Relaxed point defects in Cd5ZnO6 (C2/m)

Each is one defect in a periodic cell, named by the atoms that it adds and removes. Nearby atoms may have rearranged, and its site needn't be the most stable one. Unless it was free, the lattice is the bulk crystal's, which may come from another functional.

One interstitial Be atom (BeCd30O36Zn6), relaxed in r2SCAN with the lattice free:
73
Lattice="0.0013 -9.8757 0.0014 6.6915 14.812 5.3706 2.858 14.8109 16.1545" pbc="T T T"
O 0.773 -4.922 1.395
O 1.095 -1.483 1.425
O 1.08 1.527 1.408
Cd 1.854 -3.294 2.678
Cd 1.853 3.318 2.675
Zn 1.709 0.012 2.814
O 3.033 4.944 3.877
O 2.728 -1.515 4.006
O 2.714 1.51 3.983
Cd 3.704 0.011 5.418
Cd 3.815 3.355 5.391
Cd 3.813 6.548 5.39
O 1.945 3.382 6.703
O 1.945 6.51 6.71
O 4.828 8.316 6.66
O 4.824 11.468 6.651
O 1.715 0.011 6.846
O 4.619 4.951 6.875
Cd 2.875 1.702 7.991
Cd 2.874 8.196 7.991
Zn 5.733 9.883 8.028
Zn 2.848 4.952 8.095
Cd 5.704 6.613 8.057
Cd 5.703 13.159 8.055
O 3.992 9.887 9.21
O 3.747 3.337 9.4
O 3.747 6.56 9.401
O 6.616 8.323 9.354
O 6.614 11.45 9.353
O 6.698 14.823 9.36
Cd 1.97 0.011 10.313
Cd 4.717 4.948 10.75
Cd 7.629 9.886 10.723
Cd 4.744 8.268 10.761
Cd 4.743 11.506 10.76
Cd 7.571 13.163 10.769
Cd 7.571 16.484 10.768
O 2.861 8.491 12.14
O 2.856 11.293 12.135
O 5.698 13.241 12.135
O 5.695 16.409 12.133
O 5.645 9.887 12.207
O 2.693 4.949 12.251
Cd 6.729 11.539 13.429
Zn 6.589 14.827 13.379
Cd 6.729 18.108 13.426
Cd 3.801 6.621 13.464
Cd 3.801 13.15 13.462
Zn 4.215 9.882 13.663
O 7.566 13.181 14.704
O 4.936 14.823 14.728
O 7.561 16.459 14.697
O 7.801 19.759 14.685
O 4.774 8.293 14.823
O 4.774 11.477 14.823
Cd 2.86 8.249 16.111
Cd 2.857 11.517 16.105
Cd 8.589 18.099 16.148
Cd 8.588 21.422 16.148
Cd 5.795 13.228 16.185
Cd 2.909 14.823 16.17
Cd 5.794 16.419 16.184
Cd 5.776 19.761 16.186
O 7.205 14.824 17.534
O 6.715 18.19 17.513
O 6.716 21.329 17.517
Be 8.831 24.704 18.057
Zn 7.649 19.763 18.832
Cd 7.463 16.641 18.963
Cd 7.466 22.886 18.959
O 8.872 24.703 19.726
O 8.583 18.196 20.189
O 8.58 21.324 20.184
